Relaxed structures: F-43m AlAs(110) on I23 Bi12GeO20(110)

6 cells of AlAs(110) on 2 of Bi12GeO20(110), with [1-1-1] along [001]; the film is strained by +3.0% and +3.0% in the plane and −1.5% along its normal. The learned potential PET-MAD placed the film on the substrate, for up to three pairs of terminations. DFT then relaxed up to 6 Å on each side of the interface, with the rest of the substrate held and the rest of the film rigid, and the same atoms of each slab alone.

The interface (54 Al, 54 As, 72 Bi, 6 Ge and 120 O atoms), relaxed in r2SCAN+rVV10:
306
Lattice="5.8386 8.257 0 -11.6771 8.257 0 0 0 51.84" pbc="T T F"
Bi -4.772 3.894 6.661
Bi -7.691 12.151 6.661
O -4.179 6.088 6.964
O -7.098 14.345 6.964
O -6.547 4.739 7.265
O 2.211 4.739 7.265
O -1.004 3.807 7.357
O -3.924 12.064 7.357
O -6.65 8.01 7.498
O 2.108 8.01 7.498
Bi -2.138 5.677 7.8
Bi -5.057 13.934 7.8
Bi -8.716 8.464 7.856
Bi 0.042 8.464 7.856
O -8.189 10.465 8.011
O 0.569 10.465 8.011
O -3.513 4.147 8.445
O -6.432 12.404 8.445
Bi -5.798 6.446 8.487
Bi 2.959 6.446 8.487
Bi 0.623 3.513 8.602
O -10.964 9.146 8.619
O -2.206 9.146 8.619
Bi -2.296 11.77 8.602
Bi -2.677 2.1 8.963
Bi -5.596 10.357 8.963
O 0.503 5.673 9.13
O -2.417 13.93 9.13
O -2.38 6.574 9.886
O -5.299 14.831 9.886
Ge -11.633 8.309 9.987
O -8.313 8.289 9.958
O -4.635 8.327 10.022
Ge -2.875 8.309 9.987
O 0.444 8.289 9.958
O 4.123 8.327 10.022
O -1.134 3.202 10.055
O -4.053 11.459 10.055
O -6.586 10.636 10.832
O 2.172 10.636 10.832
Bi -8.677 6.318 11.053
Bi 0.081 6.318 11.053
Bi -8.703 10.12 11.138
Bi 0.055 10.12 11.138
Bi -3.873 4.929 11.373
Bi -6.792 13.186 11.373
O -11.044 9.001 11.497
O -2.286 9.001 11.497
O -6.584 6.314 11.659
O 2.174 6.314 11.659
O 0.747 4.045 11.885
O -2.173 12.302 11.885
Bi -0.931 2.827 12.182
Bi -3.85 11.084 12.182
Bi -5.719 8.068 12.398
Bi 3.039 8.068 12.398
O -2.151 4.652 12.54
O -5.07 12.909 12.54
O -8.164 8.835 12.713
O 0.594 8.834 12.713
O -5.07 3.736 12.766
O -4.062 6.641 12.805
O 4.696 6.641 12.805
O -7.99 11.992 12.766
Bi -2.164 7.536 13.542
Bi -5.083 15.793 13.542
Bi 1.988 4.601 13.619
Bi -0.931 12.858 13.619
O -0.627 0.593 14.395
O 1.776 2.512 14.356
O -6.465 7.633 14.447
O 2.293 7.633 14.447
O -3.546 8.85 14.395
O -1.143 10.769 14.356
O -0.735 3.651 14.621
O -3.655 11.908 14.621
Bi -8.002 9.683 14.763
Bi 0.756 9.683 14.763
Bi -2.863 4.193 14.979
Bi -5.782 12.45 14.979
O -2.325 6.185 15.301
O -5.245 14.442 15.301
O -9.384 8.287 15.475
O -0.627 8.287 15.475
O -5.248 4.964 15.709
O 3.51 4.964 15.709
Bi 0.119 2.151 15.796
Bi -2.8 10.408 15.796
Bi -5.083 7.552 16.012
Bi 3.675 7.552 16.012
Bi -8.639 6.295 16.123
Bi 0.119 6.295 16.123
O -5.245 9.751 16.302
O 3.513 9.751 16.302
Ge -5.839 4.128 17.156
O -2.41 4.128 17.156
O 1.147 4.128 17.156
Ge 2.919 4.129 17.156
O -6.981 7.361 17.156
O 1.776 7.361 17.156
O -8.167 10.715 17.156
O 0.591 10.715 17.156
O -5.329 12.385 17.156
O -1.772 12.385 17.156
O -0.735 6.563 18.01
O -3.655 14.82 18.01
Bi -2.863 2.211 18.189
Bi -5.782 10.468 18.189
Bi -2.863 5.982 18.3
Bi -5.782 14.239 18.3
Bi -9.689 9.086 18.515
Bi -0.931 9.086 18.515
O -5.248 4.964 18.603
O 3.51 4.964 18.603
O -0.735 2.172 18.837
O -3.655 10.429 18.837
O -5.07 8.126 19.01
O 3.687 8.126 19.01
Bi -6.77 6.955 19.333
Bi 1.988 6.955 19.333
Bi 0.119 3.94 19.548
Bi -2.8 12.197 19.548
O -7.99 8.781 19.691
O 0.768 8.781 19.691
O -2.325 4.706 19.864
O -10.909 7.864 19.917
O -2.151 7.864 19.917
O -5.245 12.963 19.864
O 1.776 2.512 19.956
O -1.143 10.769 19.956
Bi -8.002 11.665 20.693
Bi 0.756 11.665 20.693
Bi -3.85 8.729 20.77
Bi 4.907 8.729 20.77
O -6.465 4.722 21.545
O 2.293 4.722 21.545
O -4.062 6.641 21.507
O 4.696 6.641 21.507
O -0.627 3.505 21.598
O -3.546 11.762 21.598
O -6.574 7.78 21.771
O 2.184 7.78 21.771
Bi -2.164 5.554 21.914
Bi -5.083 13.811 21.914
Bi -8.701 8.321 22.129
Bi 0.056 8.321 22.129
O -8.158 10.322 22.431
O 0.624 10.314 22.428
O -2.25 9.226 22.632
O -3.519 4.174 22.738
O -6.458 12.451 22.723
O -11.09 8.943 22.805
Bi -5.739 6.278 22.93
Bi 3.052 6.274 22.94
Bi 0.772 3.459 23.138
Bi -2.161 11.792 23.191
Bi -2.877 2.13 23.274
Bi -5.767 10.419 23.374
O 0.527 5.596 23.482
O -2.334 13.976 23.466
O -2.091 6.831 24.143
Ge -2.776 8.456 24.112
O -1.106 3.065 24.248
O -4.521 8.38 24.223
O 4.13 8.124 24.339
Ge -11.633 8.232 24.311
O -8.424 8.326 24.261
O 0.583 8.306 24.345
O -4.102 11.524 24.404
O -5.207 14.78 24.382
Bi -0.056 6.409 25.333
O 2.425 10.392 25.296
Bi -8.745 6.562 25.368
O -6.57 10.441 25.351
O -2.09 9.346 25.469
Bi -8.995 10.115 25.623
O 0.63 0.908 25.677
Bi -3.775 5.72 25.713
Bi -6.167 13.19 25.785
O -6.553 6.554 25.888
Bi 0.398 9.95 25.883
O 2.202 6.244 26.037
O -2.08 12.252 25.979
O 0.657 4.063 26.116
O -5.122 4.085 26.232
Bi -1.176 2.964 26.346
O -2.032 4.851 26.365
Bi -3.472 10.779 26.432
Bi 3.398 7.868 26.664
Bi -6.051 8.656 26.69
O -8.178 8.586 26.836
O -6.74 14.727 26.945
Bi -6.614 4.95 27.342
O -4.909 12.543 27.421
O 0.923 8.627 27.524
O -3.915 6.784 27.573
O -9.043 11.09 27.682
Bi 1.778 4.87 27.776
Al -3.17 6.226 29.062
As -10.333 8.291 29.082
Al -4.919 12.023 29.131
As -0.606 5.893 29.186
Al 0.799 8.023 29.174
Al -8.788 10.221 29.189
As -4.407 4.086 29.347
As -6.323 9.924 29.287
As -2.506 11.227 29.306
As 3.17 7.34 29.506
Al -0.826 0.618 29.895
Al -0.812 12.787 30.193
As 2.324 3.655 31.084
As -3.49 7.722 31.107
Al -0.052 4.503 31.174
Al 3.774 5.69 31.222
Al -9.895 7.133 31.17
Al -5.839 8.503 31.209
Al -2.109 9.783 31.24
As -5.482 13.346 31.152
As -1.514 2.449 31.296
As -7.423 6.535 31.269
As 0.308 9.24 31.258
Al -3.969 2.909 31.367
Al -8.864 10.578 33.15
Al -1.032 0.922 33.229
As -4.492 4.41 33.249
Al -6.925 5.056 33.246
As -0.587 5.781 33.212
Al -3.009 6.434 33.167
As 3.307 7.141 33.195
Al 0.873 7.798 33.187
As -10.301 8.515 33.196
As -6.433 9.896 33.182
As -2.572 11.269 33.186
Al -4.99 11.944 33.157
As -1.568 2.335 35.168
Al -3.99 2.993 35.168
As 2.324 3.711 35.168
Al -0.098 4.369 35.168
Al 3.794 5.745 35.168
As -7.407 6.463 35.168
Al -9.829 7.121 35.168
As -3.514 7.839 35.168
Al -5.937 8.498 35.168
As 0.378 9.216 35.168
Al -2.044 9.874 35.168
As -5.461 13.344 35.168
Al -1.071 0.929 37.142
As -4.487 4.399 37.141
Al -6.91 5.057 37.142
As -0.595 5.775 37.141
Al -3.017 6.433 37.142
As 3.297 7.151 37.141
Al 0.875 7.809 37.142
As -10.326 8.527 37.141
As -6.434 9.904 37.141
Al -8.856 10.562 37.142
As -2.541 11.28 37.141
Al -4.963 11.938 37.142
As -1.568 2.335 39.114
Al -3.99 2.993 39.115
As 2.324 3.711 39.114
Al -0.098 4.369 39.115
Al 3.794 5.745 39.115
As -7.407 6.463 39.114
Al -9.829 7.121 39.115
As -3.514 7.839 39.114
Al -5.937 8.498 39.115
As 0.378 9.216 39.114
Al -2.044 9.874 39.115
As -5.461 13.344 39.114
Al -1.065 0.918 41.071
As -4.477 4.377 41.097
Al -6.904 5.047 41.071
As -0.585 5.753 41.097
Al -3.011 6.423 41.071
As 3.307 7.13 41.097
Al 0.881 7.799 41.071
As -10.316 8.506 41.097
As -6.423 9.882 41.097
Al -8.85 10.551 41.071
As -2.531 11.258 41.097
Al -4.957 11.928 41.071
As -1.575 2.346 43.052
Al -3.997 3.001 43.134
As 2.317 3.722 43.052
Al -0.104 4.377 43.134
Al 3.788 5.753 43.134
As -7.414 6.474 43.052
Al -9.835 7.129 43.134
As -3.521 7.851 43.052
Al -5.943 8.506 43.134
As 0.371 9.227 43.052
Al -2.05 9.882 43.134
As -5.467 13.355 43.052
Al -2.876 6.035 44.541
Al 1.016 7.411 44.541
Al 4.908 8.787 44.541
Al -8.715 10.163 44.541
Al -4.823 11.539 44.541
Al -0.93 12.916 44.541
As -4.445 4.267 45.192
As -0.552 5.643 45.192
As 3.34 7.02 45.192
As -10.283 8.396 45.192
As -6.391 9.772 45.192
As -2.499 11.148 45.192

The strained slab of F-43m AlAs(110) alone (54 Al and 54 As atoms), relaxed in r2SCAN+rVV10:
108
Lattice="5.8386 8.257 0 -11.6771 8.257 0 0 0 30.24" pbc="T T F"
As -4.445 4.273 7.069
As -0.553 5.652 7.069
As 3.341 7.026 7.07
As -10.282 8.403 7.071
As -6.39 9.777 7.069
As -2.499 11.154 7.071
Al -2.88 6.041 7.72
Al 1.014 7.419 7.72
Al 4.906 8.795 7.72
Al -8.716 10.171 7.719
Al -4.825 11.546 7.72
Al -0.933 12.922 7.721
Al -3.994 3.009 9.126
Al -0.103 4.385 9.125
Al 3.791 5.761 9.127
Al -9.831 7.137 9.127
Al -5.939 8.512 9.126
Al -2.048 9.889 9.128
As -1.573 2.353 9.208
As 2.318 3.73 9.207
As -7.411 6.481 9.21
As -3.519 7.857 9.208
As 0.373 9.235 9.208
As -5.466 13.363 9.208
Al -1.067 0.925 11.189
As -4.478 4.382 11.165
Al -6.905 5.053 11.19
As -0.585 5.758 11.164
Al -3.012 6.429 11.19
As 3.306 7.134 11.165
Al 0.88 7.806 11.189
As -10.317 8.512 11.164
As -6.424 9.886 11.164
Al -8.851 10.559 11.188
As -2.533 11.263 11.165
Al -4.959 11.935 11.19
As -1.567 2.34 13.147
Al -3.99 2.998 13.148
As 2.325 3.716 13.147
Al -0.097 4.374 13.148
Al 3.795 5.75 13.148
As -7.406 6.468 13.147
Al -9.828 7.126 13.148
As -3.514 7.844 13.147
Al -5.936 8.502 13.148
As 0.379 9.22 13.147
Al -2.043 9.878 13.148
As -5.46 13.349 13.147
Al -1.07 0.933 15.121
As -4.487 4.404 15.12
Al -6.909 5.062 15.121
As -0.594 5.78 15.12
Al -3.016 6.438 15.121
As 3.298 7.156 15.12
Al 0.876 7.814 15.121
As -10.325 8.532 15.12
As -6.433 9.908 15.12
Al -8.855 10.566 15.121
As -2.54 11.284 15.12
Al -4.963 11.943 15.121
As -1.567 2.34 17.094
Al -3.99 2.998 17.094
As 2.325 3.716 17.094
Al -0.097 4.374 17.094
Al 3.795 5.75 17.094
As -7.406 6.468 17.094
Al -9.828 7.126 17.094
As -3.514 7.844 17.094
Al -5.936 8.502 17.094
As 0.379 9.22 17.094
Al -2.043 9.878 17.094
As -5.46 13.349 17.094
Al -1.064 0.923 19.05
As -4.476 4.382 19.077
Al -6.903 5.052 19.05
As -0.584 5.758 19.077
Al -3.01 6.428 19.05
As 3.308 7.134 19.077
Al 0.882 7.804 19.05
As -10.315 8.511 19.077
As -6.423 9.887 19.077
Al -8.849 10.556 19.05
As -2.53 11.263 19.077
Al -4.957 11.932 19.05
As -1.574 2.351 21.031
As 2.318 3.727 21.031
As -7.413 6.479 21.031
As -3.521 7.855 21.031
As 0.372 9.231 21.031
As -5.467 13.36 21.031
Al -3.996 3.006 21.114
Al -0.103 4.382 21.114
Al 3.789 5.758 21.114
Al -9.834 7.134 21.114
Al -5.942 8.51 21.114
Al -2.05 9.886 21.114
Al -2.876 6.04 22.52
Al 1.017 7.416 22.52
Al 4.909 8.792 22.52
Al -8.714 10.168 22.52
Al -4.822 11.544 22.52
Al -0.929 12.92 22.52
As -4.444 4.272 23.171
As -0.552 5.648 23.171
As 3.341 7.024 23.171
As -10.283 8.401 23.171
As -6.39 9.777 23.171
As -2.498 11.153 23.171
